Relaxed surfaces of VTaMo4 (Cmmm)

Miller indices refer to the conventional cell with roughly a = 4.4 Å, b = 9.5 Å, c = 4.4 Å. A slab's termination, or an adsorbate's site, needn't be the most stable one. Unless it was free, the lattice is the bulk crystal's, which may come from another functional.

A (001) slab (12 Mo, 3 Ta and 3 V atoms), relaxed in r2SCAN with the first 6 atoms held:
18
Lattice="4.4463 0 0 -2.2231 4.7321 0 0 0 26.0047" pbc="T T F"
Ta 2.223 0 11.892
Mo 0 1.592 11.892
Mo 2.223 3.14 11.892
V 0 0 14.113
Mo 2.223 1.599 14.113
Mo 0 3.133 14.113
Ta 2.223 0 7.473
Mo 0 1.595 7.537
Mo 2.223 3.137 7.537
V 0 0 9.641
Mo 2.223 1.592 9.662
Mo 0 3.14 9.662
Ta 2.223 0 16.337
Mo 0 1.596 16.351
Mo 2.223 3.136 16.351
V 0 0 18.4
Mo 2.223 1.599 18.514
Mo 0 3.133 18.514

A (131) slab (20 Mo, 5 Ta and 5 V atoms), relaxed in r2SCAN:
30
Lattice="6.2849 0 0 -1.5666 6.6792 0 0 0 23.8359" pbc="T T F"
Mo 0.023 0.016 7.547
Mo 3.124 0.034 7.546
Mo 1.581 2.197 7.535
Mo 4.708 2.179 7.524
Ta 3.151 4.424 7.475
V 0 4.426 7.612
Ta 0.002 2.214 9.707
V 3.146 2.22 9.679
Mo 1.582 4.459 9.695
Mo 4.711 4.454 9.696
Mo 0.006 6.665 9.677
Mo 3.147 6.658 9.668
V 0 0 11.918
Ta 3.142 0 11.918
Mo 1.573 2.244 11.934
Mo 4.715 2.232 11.925
Mo 0.003 4.447 11.911
Mo 3.146 4.436 11.901
Mo 0.008 2.225 14.14
Mo 3.136 2.221 14.141
Ta 4.716 4.465 14.129
Mo 1.571 0.021 14.168
Mo 4.712 0.015 14.159
V 1.573 4.46 14.157
V 4.718 2.253 16.224
Mo 0.01 4.5 16.312
Mo 3.137 4.482 16.301
Mo 1.595 6.645 16.289
Mo 4.695 6.663 16.289
Ta 1.567 2.255 16.361

A (110) slab (16 Mo, 4 Ta and 4 V atoms), relaxed in r2SCAN with the first 10 atoms held:
24
Lattice="4.4419 0 0 0 5.2283 0 0 0 30.3202" pbc="T T F"
Mo 2.221 4.779 12.151
Mo 0 0.945 12.807
Ta 2.221 2.392 13.486
Mo 0 3.839 14.166
Mo 2.221 0.006 14.822
V 0 1.447 15.499
Mo 2.221 2.888 16.176
Mo 0 4.283 16.831
Ta 2.221 0.502 17.511
Mo 0 1.949 18.191
V 0 0.022 7.791
Mo 2.221 1.499 8.231
Mo 0 2.82 8.843
Ta 2.221 4.296 9.388
Mo 0 0.484 10.141
Mo 2.221 1.896 10.781
V 0 3.324 11.467
Mo 2.221 3.34 18.863
V 0 4.798 19.551
Mo 2.221 0.977 20.208
Mo 0 2.39 20.879
Ta 2.221 3.809 21.531
Mo 0 0.083 22.071
Mo 2.221 1.341 22.671

A (130) slab (20 Mo, 5 Ta and 5 V atoms), relaxed in r2SCAN with the first 12 atoms held:
30
Lattice="4.4419 0 0 0 8.1776 0 0 0 26.5077" pbc="T T F"
Mo 0 1.813 11.304
V 0 4.551 11.321
Mo 0 7.29 11.339
Mo 2.221 0.004 12.596
Ta 2.221 2.738 12.608
Mo 2.221 5.473 12.62
V 0 0.925 13.894
Mo 0 3.663 13.912
Mo 0 6.364 13.877
Mo 2.221 1.846 15.193
Mo 2.221 4.555 15.169
Ta 2.221 7.29 15.181
Ta 2.221 1.678 7.54
Mo 2.221 4.498 7.647
Mo 2.221 7.247 7.603
Mo 0 2.714 8.748
Mo 0 5.43 8.724
V 0 8.165 8.747
Mo 2.221 0.935 10.037
Mo 2.221 3.633 9.996
Ta 2.221 6.383 10.021
Mo 0 0.02 16.495
Mo 0 2.74 16.465
V 0 5.462 16.519
Mo 2.221 0.934 17.752
Ta 2.221 3.696 17.792
Mo 2.221 6.434 17.771
V 0 1.948 18.777
Mo 0 7.358 18.846
Mo 0 4.725 18.865

A (331) slab (32 Mo, 8 Ta and 8 V atoms), relaxed in r2SCAN:
48
Lattice="5.2283 0 0 -1.8906 13.9201 0 0 0 23.9066" pbc="T T F"
Ta 0.957 1.656 7.576
Mo 2.45 3.973 7.642
Mo 3.849 6.139 7.63
Mo 1.55 10.865 7.613
V 0.051 8.548 7.73
Mo 2.848 13.242 7.656
Mo 3.78 1.974 8.729
Mo 1.459 6.573 8.74
Mo 2.851 8.894 8.744
Ta -0.898 11.222 8.699
Mo 0.513 13.572 8.746
V 0.009 4.277 8.793
Mo 1.413 2.305 10.029
Mo 2.819 4.618 10.04
Ta 4.274 6.928 10.039
Mo 0.492 9.266 10.018
Mo 1.915 11.584 9.997
V 3.325 13.901 9.978
Mo 2.831 0.383 11.281
Ta 4.272 2.692 11.318
Mo 0.494 5.02 11.334
Mo 1.891 7.336 11.299
V 3.331 9.667 11.274
Mo -0.443 11.987 11.284
Mo 0.506 0.78 12.626
Mo 1.89 3.096 12.623
V 3.345 5.416 12.633
Mo -0.444 7.748 12.607
Mo 0.953 10.064 12.572
Ta 2.404 12.392 12.588
V 3.351 1.183 13.928
Mo -0.468 3.5 13.91
Mo 0.955 5.817 13.888
Ta 2.402 8.155 13.867
Mo -1.372 10.466 13.867
Mo 0.034 12.778 13.878
V 1.438 10.807 15.114
Mo 0.934 1.511 15.161
Ta 2.345 3.861 15.208
Mo 3.824 6.19 15.163
Mo -0.012 8.511 15.167
Mo 2.895 13.109 15.178
V 1.396 6.535 16.176
Mo 3.827 1.841 16.251
Mo -0.103 4.219 16.294
Mo 2.826 8.944 16.277
Mo -1.003 11.11 16.264
Ta 0.49 13.428 16.33
